Relaxed structures from a DFT study of a vacancy of Se beside a vacancy of Se in the same plane in free-standing monolayer InSe

They can include metastable forms and reference structures, such as a clean host or a free molecule. Learned potentials proposed many of the starting structures, and made any amorphous part.

A slab (In72Se70, charge -2), relaxed in HSE06:
142
Lattice="24.2335 0 0 -12.1167 20.9868 0 0 0 21" pbc="T T F"
Se -0.052 2.304 7.716
Se 20.145 2.303 7.712
Se -2.07 5.806 7.704
Se 18.153 5.834 7.831
Se -4.035 9.386 7.81
Se -10.048 19.799 7.817
Se 10.091 19.801 7.834
Se 3.995 2.333 7.93
Se 16.134 2.337 7.905
Se 1.964 5.796 7.921
Se -0.021 9.291 7.928
Se 16.143 9.331 7.922
Se -6.058 12.841 7.918
Se -2.005 12.846 7.914
Se 14.125 12.82 7.947
Se -8.066 16.318 7.919
Se -4.021 16.334 7.929
Se 0.017 16.33 7.947
Se 12.113 16.312 7.925
Se -6.035 19.824 7.917
Se -2.006 19.833 7.948
Se 2.024 19.824 7.94
Se 6.053 19.801 7.906
Se 8.052 2.345 7.97
Se 12.099 2.345 7.96
Se 6 5.827 8.006
Se 10.063 5.836 7.999
Se 14.116 5.841 7.954
Se 4.008 9.278 8.006
Se 8.046 9.309 8.011
Se 12.092 9.322 7.981
Se 2.019 12.798 7.97
Se 6.047 12.793 8
Se 10.079 12.807 7.981
Se 4.042 16.302 7.961
Se 8.079 16.301 7.957
In 0.023 0.033 9.087
In 20.223 0.061 9.073
In 18.241 3.492 9.071
In 22.168 3.482 9.13
In -4 7.004 9.078
In -6.023 10.478 9.134
In -2.033 10.481 9.146
In -10.094 17.529 9.138
In 8.075 0.003 9.196
In 12.131 0.008 9.201
In 16.181 0.015 9.166
In 1.857 3.435 9.173
In 5.983 3.472 9.22
In 10.073 3.491 9.229
In 14.147 3.5 9.191
In -0.136 6.888 9.166
In 12.107 6.986 9.232
In 16.2 6.978 9.158
In 1.96 10.442 9.219
In 10.073 10.48 9.243
In 14.141 10.485 9.199
In -8.073 13.995 9.18
In -4.027 13.992 9.169
In 0.001 13.988 9.195
In 4.021 13.974 9.23
In 8.064 13.988 9.233
In 12.112 14 9.2
In -6.053 17.5 9.171
In -2.008 17.496 9.192
In 2.034 17.498 9.201
In 6.066 17.499 9.193
In 10.105 17.538 9.161
In -8.097 20.984 9.151
In 3.917 6.925 9.262
In 8.019 6.969 9.258
In 6.006 10.456 9.258
In 20.324 0.145 11.879
In 0.189 0.407 11.909
In 18.364 3.539 11.877
In -3.592 6.95 11.9
In -6.006 10.462 11.934
In -10.096 17.547 11.938
In 4.032 0.014 11.958
In 8.082 0.009 11.995
In 12.158 0.018 12
In 16.239 0.049 11.964
In 1.493 3.167 11.99
In 5.93 3.468 12.019
In 10.08 3.491 12.028
In 14.204 3.511 11.988
In -1.596 3.748 12.038
In -0.543 6.705 11.984
In 12.141 6.982 12.031
In 16.309 6.981 11.957
In 1.93 10.396 12.017
In -2.012 10.479 11.953
In 10.074 10.48 12.042
In 14.154 10.482 11.997
In -8.065 13.997 11.977
In -4.024 13.989 11.969
In 0.01 13.99 11.994
In 4.024 13.98 12.029
In 8.078 14.02 12.032
In 12.115 14.013 11.999
In -6.052 17.503 11.971
In -1.999 17.5 11.992
In 2.056 17.515 12.001
In 6.104 17.542 11.99
In 10.162 17.63 11.961
In 3.785 6.847 12.068
In 7.997 6.96 12.057
In 5.987 10.441 12.058
Se 20.423 2.466 13.123
Se 18.425 5.872 13.101
Se 10.259 20.018 13.105
Se 3.868 2.327 13.187
Se 8.032 2.336 13.249
Se 12.156 2.354 13.245
Se 16.289 2.396 13.174
Se 1.691 5.639 13.159
Se 14.227 5.849 13.223
Se -0.092 9.179 13.182
Se -4.014 9.299 13.181
Se 16.199 9.32 13.209
Se -6.045 12.811 13.203
Se -2.012 12.824 13.226
Se 1.999 12.782 13.249
Se 14.143 12.829 13.235
Se -8.081 16.339 13.205
Se -4.028 16.328 13.224
Se 0.028 16.338 13.241
Se 4.078 16.346 13.246
Se 8.14 16.392 13.225
Se 12.132 16.364 13.212
Se -6.054 19.827 13.228
Se -1.991 19.837 13.241
Se -10.105 19.852 13.188
Se 2.089 19.861 13.232
Se 6.181 19.906 13.175
Se 5.946 5.799 13.274
Se 10.087 5.829 13.272
Se 3.956 9.244 13.274
Se 8.047 9.31 13.296
Se 12.126 9.327 13.268
Se 6.052 12.816 13.273
Se 10.101 12.833 13.269

A slab (In72Se70, charge -2), relaxed in HSE06:
142
Lattice="24.2335 0 0 -12.1167 20.9868 0 0 0 21" pbc="T T F"
Se -4.072 9.484 7.678
Se 18.045 5.805 7.751
Se -2.095 5.974 7.793
Se -0.084 2.417 7.939
Se 20.186 2.407 7.915
Se 2.001 5.788 7.918
Se 14.049 5.831 7.912
Se 0.019 9.309 7.907
Se 16.104 9.367 7.893
Se -1.992 12.837 7.933
Se -6.086 12.878 7.922
Se 4.021 2.319 7.959
Se 8.072 2.318 7.971
Se 12.103 2.321 7.969
Se 16.142 2.341 7.967
Se 6.027 5.82 7.986
Se 10.046 5.829 7.961
Se 4.03 9.296 8.027
Se 8.045 9.343 8.008
Se 12.063 9.359 7.958
Se 2.051 12.809 8.011
Se 10.071 12.87 8.019
Se 14.098 12.881 7.961
Se -4.012 16.322 7.953
Se 0.04 16.314 7.987
Se 4.079 16.336 8.039
Se -8.086 16.36 7.969
Se 12.096 16.387 8.013
Se -6.029 19.809 7.953
Se -1.988 19.805 7.975
Se 2.049 19.816 7.993
Se -10.097 19.874 7.955
Se 6.101 19.869 8.031
Se 10.115 19.902 7.996
Se 6.065 12.838 8.051
Se 8.101 16.377 8.062
In 20.039 7.141 9.005
In 16.13 6.995 9.094
In -2.049 10.438 9.096
In -6.037 10.493 9.099
In 4.054 0.002 9.213
In 16.175 0.034 9.247
In 20.241 0.14 9.241
In 6.019 3.472 9.216
In 10.081 3.494 9.218
In 14.128 3.514 9.2
In 18.191 3.572 9.175
In -2.065 3.701 9.228
In -0.058 6.95 9.226
In 3.95 6.924 9.241
In 8.031 6.989 9.234
In 12.068 7.01 9.193
In 1.971 10.446 9.242
In 10.064 10.522 9.246
In 14.11 10.526 9.179
In -8.088 14.023 9.206
In -4.027 13.972 9.181
In 0.011 13.968 9.229
In 12.102 14.053 9.249
In -6.036 17.487 9.209
In -1.995 17.47 9.223
In -10.093 17.571 9.223
In -4.023 20.971 9.217
In 0.023 20.982 9.231
In 0.016 0.127 9.293
In 1.955 3.49 9.274
In 6.02 10.484 9.282
In 4.034 13.997 9.29
In 8.07 14.041 9.299
In 2.039 17.494 9.261
In 6.078 17.552 9.296
In 10.114 17.616 9.286
In 20.122 6.751 11.801
In -2.283 4.566 11.926
In 16.082 7.008 11.892
In -2.03 10.284 11.904
In 18.224 10.389 11.903
In 16.212 0.039 12.043
In 20.358 0.285 12.043
In 6.033 3.45 12.015
In 10.097 3.486 12.017
In 14.148 3.516 12.001
In 18.223 3.579 11.995
In 3.951 6.813 12.047
In 8.041 6.979 12.031
In 12.065 7.009 11.99
In 1.923 10.311 12.041
In 10.064 10.524 12.045
In 14.111 10.528 11.975
In -4.007 13.9 11.978
In 0.005 13.903 12.026
In -8.058 13.977 12.003
In 12.108 14.064 12.048
In -6.009 17.441 12.008
In -1.983 17.437 12.023
In -10.068 17.557 12.021
In -7.996 20.942 12.017
In -3.993 20.951 12.016
In 0.045 20.972 12.031
In 0.26 0.518 12.105
In 1.74 3.094 12.094
In -0.116 6.433 12.052
In 6 10.457 12.081
In 4.022 13.967 12.089
In 8.08 14.069 12.098
In 2.047 17.475 12.06
In 6.112 17.592 12.093
In 10.18 17.727 12.089
Se -4.049 9.12 13.124
Se 20.38 2.663 13.22
Se 14.081 5.86 13.223
Se 18.015 5.895 13.222
Se -0.091 9.003 13.158
Se 12.103 9.347 13.249
Se 16.136 9.337 13.161
Se -6.043 12.738 13.195
Se -2.013 12.654 13.19
Se -3.997 16.236 13.25
Se 4.061 2.259 13.264
Se 8.094 2.298 13.261
Se 12.133 2.329 13.261
Se 16.18 2.378 13.253
Se 2.034 5.517 13.307
Se 6.064 5.776 13.286
Se 10.077 5.823 13.269
Se 3.988 9.204 13.278
Se 8.062 9.317 13.297
Se 2.002 12.709 13.278
Se 6.064 12.821 13.322
Se 14.129 12.849 13.258
Se 10.102 12.861 13.309
Se -8.051 16.311 13.252
Se 0.027 16.256 13.279
Se 4.083 16.339 13.311
Se 8.155 16.439 13.314
Se 12.143 16.402 13.296
Se -5.979 19.757 13.277
Se -1.97 19.779 13.27
Se 2.07 19.821 13.292
Se -10.037 19.861 13.277
Se 6.188 19.971 13.269
Se 10.292 20.128 13.259

A slab (In72Se70, charge +2), relaxed in HSE06:
142
Lattice="24.2335 0 0 -12.1167 20.9868 0 0 0 21" pbc="T T F"
Se -2.051 5.84 7.668
Se -0.043 2.334 7.879
Se 4.11 2.294 7.87
Se 20.175 2.361 7.904
Se 18.109 5.822 7.909
Se 2.03 5.864 7.867
Se -4.06 9.362 7.932
Se -0.007 9.371 7.909
Se -10.048 19.772 7.893
Se 10.05 19.784 7.903
Se 8.097 2.328 7.981
Se 12.116 2.333 7.994
Se 16.133 2.331 7.957
Se 6.056 5.836 7.984
Se 10.083 5.834 8.003
Se 14.109 5.834 7.987
Se 4.035 9.335 7.993
Se 8.062 9.332 8.013
Se 12.092 9.332 8.002
Se 16.124 9.341 7.963
Se -6.065 12.831 7.974
Se 2.022 12.833 7.999
Se 6.048 12.826 8.018
Se 10.078 12.825 8.013
Se 14.12 12.827 7.995
Se -2.02 12.853 7.951
Se -8.07 16.307 7.981
Se -4.028 16.321 7.98
Se 0.011 16.329 7.99
Se 4.045 16.329 8.014
Se 8.063 16.317 8.011
Se 12.105 16.31 7.989
Se -6.026 19.8 7.96
Se -2.002 19.817 7.986
Se 2.023 19.821 7.991
Se 6.056 19.832 7.988
In 2.047 3.477 8.932
In -0.095 6.984 8.981
In 20.198 6.964 8.998
In 12.12 20.944 8.975
In -2.055 3.582 9.112
In 16.145 0.013 9.239
In 20.191 0.043 9.175
In 6.086 3.497 9.203
In 14.132 3.503 9.241
In 18.144 3.501 9.188
In 4.036 7.004 9.208
In 16.122 7.016 9.215
In -2.031 10.526 9.176
In 2.006 10.501 9.226
In 14.112 10.495 9.248
In 18.141 10.5 9.21
In -4.04 13.992 9.23
In -0.006 14.002 9.239
In 16.149 13.975 9.243
In -6.044 17.472 9.231
In -2.009 17.487 9.244
In 10.087 17.473 9.23
In 14.141 17.453 9.213
In -8.047 20.962 9.163
In -4.015 20.977 9.232
In 12.126 0.001 9.251
In 10.11 3.502 9.252
In 8.078 7.004 9.26
In 12.101 7.003 9.258
In 6.053 10.501 9.27
In 10.084 10.494 9.271
In 4.033 14.001 9.272
In 8.065 13.986 9.276
In 12.103 13.975 9.258
In 2.02 17.497 9.259
In 6.053 17.507 9.264
In 2.405 3.677 11.712
In -2.374 4.467 11.804
In -0.148 6.912 11.813
In 12.14 20.516 11.758
In 20.148 7.009 11.862
In 16.179 0.03 12.038
In 20.27 0.163 11.97
In 6.107 3.499 12.015
In 14.153 3.507 12.043
In 18.175 3.538 11.994
In 4.011 7.007 12.023
In 16.131 7.026 12.017
In -2.027 10.494 11.969
In 1.975 10.451 12.026
In 18.143 10.483 12.01
In -4.035 13.977 12.032
In -0.007 13.987 12.041
In 16.158 13.962 12.045
In 14.158 17.419 12.024
In -6.042 17.474 12.03
In -2.007 17.483 12.046
In 10.078 17.463 12.044
In -8.057 20.967 11.963
In -4.019 20.975 12.031
In 12.137 0.003 12.053
In 10.116 3.502 12.053
In 8.065 7.001 12.063
In 12.104 7.002 12.06
In 6.04 10.491 12.072
In 10.08 10.493 12.073
In 14.112 10.497 12.051
In 4.027 13.995 12.074
In 8.062 13.989 12.077
In 12.103 13.976 12.06
In 2.028 17.501 12.059
In 6.074 17.549 12.063
Se 20.413 2.596 13.12
Se 3.991 2.329 13.241
Se 1.839 5.745 13.171
Se 18.216 5.875 13.236
Se -4.019 9.243 13.195
Se -0.084 9.156 13.192
Se 8.071 2.324 13.294
Se 12.136 2.339 13.305
Se 16.209 2.366 13.293
Se 6 5.813 13.286
Se 10.079 5.828 13.315
Se 14.148 5.84 13.296
Se 3.984 9.291 13.303
Se 8.051 9.321 13.328
Se 12.105 9.329 13.32
Se 16.149 9.333 13.296
Se -6.045 12.795 13.29
Se -2.022 12.78 13.281
Se 1.99 12.776 13.293
Se 6.039 12.819 13.332
Se 10.085 12.829 13.328
Se 14.131 12.828 13.311
Se -8.066 16.312 13.295
Se -4.035 16.309 13.292
Se 0.008 16.313 13.304
Se 4.059 16.349 13.311
Se 8.079 16.348 13.321
Se 12.115 16.337 13.297
Se -10.096 19.832 13.252
Se -6.077 19.828 13.266
Se -2.012 19.82 13.3
Se 2.055 19.84 13.306
Se 6.161 19.938 13.255
Se 10.134 19.893 13.257

A slab (In72Se70, charge +2), relaxed in HSE06:
142
Lattice="24.2335 0 0 -12.1167 20.9868 0 0 0 21" pbc="T T F"
Se -0.009 2.3 7.668
Se 4.074 2.306 7.91
Se 20.208 2.303 7.9
Se -2.039 5.796 7.872
Se 2.057 5.823 7.868
Se 18.12 5.811 7.909
Se -4.057 9.397 7.9
Se 0.004 9.413 7.873
Se -10.076 19.786 7.93
Se 10.058 19.768 7.905
Se 8.085 2.333 7.999
Se 12.124 2.337 8.014
Se 16.162 2.327 7.985
Se 6.063 5.826 7.991
Se 10.093 5.823 8.019
Se 14.123 5.824 8.009
Se 4.042 9.323 7.987
Se 8.073 9.314 8.014
Se 12.106 9.314 8.014
Se 16.139 9.326 7.991
Se -6.068 12.842 7.984
Se 2.026 12.845 7.983
Se 6.055 12.812 8.003
Se 10.089 12.804 8.004
Se 14.13 12.813 7.996
Se -2.021 12.865 7.962
Se -8.075 16.316 7.974
Se -4.034 16.335 7.981
Se 0.006 16.34 7.987
Se 4.039 16.323 7.993
Se 8.068 16.298 7.986
Se 12.113 16.29 7.963
Se -6.034 19.807 7.951
Se -2.009 19.828 7.99
Se 2.02 19.825 7.99
Se 6.044 19.803 7.954
In -0.003 7.032 8.927
In 24.209 0.017 8.997
In 1.96 3.422 8.977
In 20.163 7.021 8.977
In -1.968 3.43 9.113
In 6.059 3.487 9.226
In 18.209 3.473 9.174
In 4.047 6.99 9.211
In 16.133 6.998 9.233
In -2.025 10.535 9.167
In 2.033 10.519 9.208
In 18.144 10.518 9.219
In -4.047 14.014 9.232
In 0.005 14.018 9.233
In 12.107 13.971 9.249
In 16.138 13.996 9.245
In -6.058 17.488 9.231
In -2.015 17.5 9.245
In 6.06 17.485 9.239
In 10.098 17.452 9.213
In 14.125 17.457 9.211
In -8.055 20.961 9.175
In -4.032 20.978 9.239
In 4.044 20.974 9.236
In 8.064 20.959 9.181
In 12.123 -0.001 9.257
In 10.103 3.491 9.272
In 14.148 3.488 9.261
In 8.081 6.99 9.269
In 12.106 6.99 9.274
In 6.065 10.491 9.262
In 10.091 10.483 9.272
In 14.116 10.492 9.26
In 4.05 14.002 9.252
In 8.076 13.975 9.258
In 2.025 17.498 9.25
In 0.358 7.247 11.705
In -1.357 2.708 11.805
In 1.884 3.418 11.81
In 19.792 7.254 11.756
In 12.106 20.946 11.858
In 16.192 0.008 12.036
In 6.003 3.482 12.026
In 18.35 3.484 11.969
In 4.037 6.966 12.025
In 16.122 6.993 12.046
In -2.026 10.524 11.967
In 2.045 10.536 12.02
In 18.125 10.548 12.031
In -4.043 14.015 12.032
In 0 14.016 12.032
In 16.13 14.01 12.047
In -6.068 17.5 12.033
In -2.017 17.505 12.046
In 6.075 17.501 12.042
In 10.111 17.455 12.015
In 14.111 17.47 12.011
In -8.081 20.979 11.968
In -4.046 20.984 12.04
In 8.11 20.968 11.988
In 12.13 0.003 12.058
In 10.095 3.488 12.074
In 14.195 3.482 12.061
In 8.067 6.983 12.072
In 12.106 6.985 12.077
In 6.057 10.482 12.064
In 10.088 10.48 12.075
In 14.115 10.491 12.062
In 4.054 14.007 12.053
In 8.077 13.98 12.061
In 12.108 13.972 12.052
In 2.032 17.506 12.052
Se 20.531 2.391 13.112
Se 3.852 2.346 13.191
Se 1.857 5.718 13.17
Se -0.026 9.288 13.243
Se 10.158 19.838 13.23
Se -10.161 19.885 13.194
Se 8.022 2.333 13.293
Se 12.149 2.338 13.31
Se 16.305 2.363 13.255
Se 6.002 5.802 13.305
Se 10.082 5.818 13.332
Se 14.156 5.819 13.321
Se 18.254 5.826 13.258
Se -4.027 9.323 13.255
Se 3.997 9.286 13.289
Se 8.059 9.309 13.329
Se 12.114 9.317 13.329
Se 16.164 9.321 13.301
Se -6.062 12.844 13.297
Se -2.021 12.809 13.269
Se 2.011 12.826 13.295
Se 6.049 12.812 13.316
Se 10.093 12.817 13.321
Se 14.135 12.822 13.313
Se -4.048 16.336 13.293
Se 0.004 16.332 13.3
Se 4.055 16.338 13.304
Se 8.093 16.331 13.296
Se 12.118 16.318 13.297
Se -8.098 16.352 13.292
Se -6.098 19.843 13.282
Se -2.024 19.834 13.304
Se 2.054 19.843 13.304
Se 6.114 19.852 13.29

A slab (In72Se70, charge +1, net moment 1 μB), relaxed in HSE06:
142
Lattice="24.2335 0 0 -12.1167 20.9868 0 0 0 21" pbc="T T F"
Se -2.062 5.858 7.64
Se -0.034 2.337 7.771
Se 4.088 2.286 7.926
Se 20.156 2.362 7.873
Se 2.018 5.821 7.917
Se 18.095 5.834 7.9
Se -4.063 9.368 7.929
Se -0.001 9.367 7.91
Se -10.045 19.792 7.944
Se 10.081 19.813 7.949
Se 8.09 2.322 8.002
Se 12.108 2.333 8.013
Se 16.123 2.331 7.963
Se 6.04 5.828 8.017
Se 10.068 5.834 8.037
Se 14.094 5.84 8.006
Se 4.036 9.309 8.029
Se 12.082 9.337 8.039
Se 16.114 9.35 7.982
Se -6.065 12.835 7.993
Se -2.011 12.849 7.965
Se 2.034 12.822 8.022
Se 14.116 12.837 8.026
Se -8.065 16.313 8.001
Se -4.016 16.316 7.998
Se 0.025 16.322 8.011
Se 4.06 16.323 8.038
Se 8.084 16.327 8.043
Se 12.109 16.323 8.012
Se -6.012 19.793 7.97
Se -1.992 19.812 8.005
Se 2.031 19.816 8.007
Se 6.061 19.828 7.988
Se 8.056 9.328 8.056
Se 6.059 12.819 8.065
Se 10.078 12.83 8.055
In 0.019 0.031 9.045
In 1.998 3.435 9.035
In -2.019 3.558 9.026
In -0.105 6.974 8.987
In 20.196 6.964 8.994
In 16.16 0.011 9.244
In 20.192 0.058 9.179
In 6.066 3.482 9.237
In 18.147 3.507 9.171
In 16.119 7.018 9.222
In -2.024 10.513 9.178
In 2.006 10.483 9.246
In 18.146 10.5 9.22
In -4.032 13.986 9.244
In -10.088 17.473 9.242
In -6.036 17.474 9.248
In -8.025 20.953 9.214
In 12.134 -0.002 9.266
In 10.094 3.494 9.276
In 14.127 3.503 9.252
In 4.007 6.971 9.257
In 8.052 6.992 9.297
In 12.087 7.003 9.285
In 6.039 10.487 9.312
In 10.072 10.499 9.31
In 14.107 10.506 9.274
In 0.005 13.991 9.256
In 4.039 13.997 9.301
In 8.07 14.003 9.316
In 12.103 14 9.29
In 16.152 13.988 9.266
In -1.999 17.482 9.261
In 2.034 17.493 9.276
In 6.068 17.514 9.284
In 10.105 17.506 9.269
In -4.013 20.972 9.251
In -2.315 4.399 11.739
In -0.165 6.85 11.81
In 20.202 6.967 11.85
In 0.189 0.187 11.878
In 1.87 3.174 11.861
In 16.209 0.03 12.044
In 20.311 0.186 11.967
In 6.032 3.471 12.035
In 18.183 3.547 11.975
In 16.137 7.027 12.022
In 1.975 10.414 12.046
In -2.012 10.465 11.971
In 18.156 10.472 12.018
In -4.021 13.962 12.044
In -10.084 17.488 12.041
In -6.027 17.464 12.049
In -8.007 20.942 12.014
In 12.155 0.001 12.066
In 10.092 3.492 12.076
In 14.151 3.508 12.053
In 3.911 6.881 12.059
In 8.023 6.981 12.098
In 12.091 7.001 12.086
In 6.011 10.46 12.115
In 10.065 10.5 12.111
In 14.109 10.508 12.075
In -8.073 13.981 12.067
In 0.008 13.969 12.057
In 4.035 13.988 12.101
In 8.076 14.028 12.118
In 12.102 14.016 12.092
In -1.99 17.474 12.062
In 2.049 17.496 12.076
In 6.104 17.564 12.083
In 10.148 17.598 12.07
In -4.005 20.97 12.051
Se 20.419 2.621 13.099
Se 1.746 5.561 13.101
Se 3.961 2.299 13.229
Se 18.231 5.88 13.22
Se -0.085 9.111 13.19
Se -4.008 9.215 13.184
Se -10.082 19.867 13.241
Se 10.26 20.056 13.179
Se 8.052 2.317 13.305
Se 12.136 2.339 13.314
Se 16.219 2.374 13.286
Se 5.966 5.784 13.313
Se 10.065 5.822 13.334
Se 14.15 5.842 13.305
Se 3.957 9.223 13.315
Se 12.102 9.332 13.343
Se 16.151 9.334 13.304
Se -6.039 12.787 13.297
Se -2.009 12.756 13.287
Se 1.999 12.753 13.308
Se 14.132 12.841 13.329
Se -8.064 16.327 13.304
Se -4.013 16.29 13.304
Se 0.028 16.301 13.316
Se 4.083 16.351 13.326
Se 8.13 16.408 13.329
Se 12.128 16.373 13.324
Se -6.021 19.796 13.307
Se -1.985 19.811 13.312
Se 2.08 19.842 13.312
Se 6.193 19.956 13.262
Se 8.041 9.31 13.36
Se 6.049 12.815 13.351
Se 10.092 12.843 13.358

A slab (In72Se70, charge +1, net moment 1 μB), relaxed in HSE06:
142
Lattice="24.2335 0 0 -12.1167 20.9868 0 0 0 21" pbc="T T F"
Se 0.038 2.269 7.699
Se -10.029 19.752 7.787
Se 10.037 19.757 7.822
Se 4.052 2.328 7.895
Se 20.239 2.307 7.903
Se -2.009 5.73 7.92
Se 2.064 5.81 7.861
Se 18.148 5.792 7.925
Se 4.041 9.322 7.949
Se -4.039 9.364 7.898
Se 0.004 9.384 7.882
Se 6.049 12.807 7.945
Se 10.093 12.793 7.941
Se 14.144 12.797 7.943
Se -2.018 12.853 7.936
Se -8.062 16.296 7.921
Se -4.031 16.331 7.942
Se 8.054 16.285 7.918
Se 12.118 16.284 7.897
Se -6.033 19.815 7.913
Se 6.054 19.81 7.939
Se 8.084 2.34 7.973
Se 12.136 2.338 7.997
Se 16.189 2.33 7.99
Se 6.066 5.823 7.961
Se 10.106 5.817 7.987
Se 14.145 5.814 7.994
Se 8.079 9.307 7.965
Se 12.121 9.301 7.973
Se 16.158 9.307 7.971
Se -6.054 12.82 7.952
Se 2.02 12.837 7.951
Se 0.004 16.34 7.955
Se 4.033 16.323 7.955
Se -2.008 19.833 7.96
Se 2.025 19.83 7.966
In 0.015 6.994 8.949
In 12.134 20.912 8.944
In -4.023 6.982 8.984
In 1.965 3.428 9.093
In 10.091 17.458 9.132
In 14.134 17.477 9.133
In -8.085 20.965 9.118
In -1.91 3.329 9.204
In 18.252 3.45 9.197
In 6.039 3.479 9.202
In 10.102 3.487 9.246
In 4.043 6.985 9.185
In 8.083 6.983 9.228
In 12.119 6.98 9.242
In 16.158 6.982 9.224
In -2.017 10.525 9.156
In 2.037 10.51 9.184
In 6.068 10.488 9.208
In 10.099 10.477 9.216
In 14.129 10.484 9.219
In 18.164 10.501 9.198
In -4.043 14.012 9.198
In 0.005 14.015 9.201
In 4.05 13.998 9.206
In 8.076 13.97 9.191
In 12.114 13.97 9.18
In 16.147 13.987 9.197
In -6.063 17.494 9.181
In -2.019 17.503 9.209
In 2.025 17.499 9.217
In 6.067 17.482 9.196
In -4.039 20.983 9.206
In 0.008 20.983 9.233
In 4.055 20.969 9.222
In 8.096 20.962 9.17
In 14.165 3.48 9.25
In 0.369 7.226 11.729
In 19.829 7.236 11.759
In 11.99 20.975 11.777
In 3.953 0.028 11.916
In -1.239 2.761 11.903
In 1.678 3.509 11.925
In 10.089 17.441 11.931
In 14.089 17.525 11.935
In 8.04 0.009 12.005
In 12.12 0.003 12.032
In 16.196 0.002 12.02
In 20.253 0.008 11.981
In 5.942 3.483 12.001
In 10.08 3.484 12.046
In 14.207 3.474 12.049
In 18.406 3.463 11.995
In 4.063 6.999 11.996
In 8.077 6.979 12.028
In 12.118 6.979 12.043
In 16.142 6.984 12.034
In -2.023 10.535 11.953
In 2.051 10.543 11.994
In 6.068 10.494 12.008
In 10.097 10.478 12.017
In 14.126 10.49 12.019
In 18.134 10.548 12.008
In -4.05 14.029 11.997
In -0.004 14.024 12
In 4.055 14.011 12.006
In 8.077 13.974 11.991
In 12.114 13.974 11.981
In 16.126 14.022 11.997
In -6.092 17.523 11.981
In -2.032 17.515 12.01
In 2.028 17.511 12.018
In 6.08 17.501 11.998
Se 3.79 2.373 13.145
Se -10.228 19.904 13.128
Se 16.313 2.356 13.244
Se 20.563 2.382 13.153
Se 1.958 5.847 13.229
Se -4.024 9.332 13.242
Se -0.023 9.318 13.223
Se -2.028 12.831 13.242
Se 8.086 16.304 13.236
Se 12.113 16.315 13.207
Se -8.124 16.368 13.221
Se -4.069 16.354 13.249
Se 10.123 19.758 13.194
Se -6.146 19.867 13.216
Se 7.999 2.342 13.255
Se 12.142 2.338 13.282
Se 6.025 5.814 13.268
Se 10.092 5.821 13.296
Se 14.163 5.817 13.301
Se 18.266 5.827 13.258
Se 4.027 9.328 13.255
Se 8.07 9.316 13.273
Se 12.12 9.318 13.282
Se 16.167 9.323 13.273
Se 2.013 12.843 13.257
Se 6.056 12.82 13.262
Se 10.099 12.817 13.251
Se 14.133 12.824 13.258
Se -6.069 12.856 13.258
Se -0.007 16.343 13.263
Se 4.053 16.339 13.259
Se -2.046 19.842 13.267
Se 2.042 19.841 13.277
Se 6.113 19.839 13.254
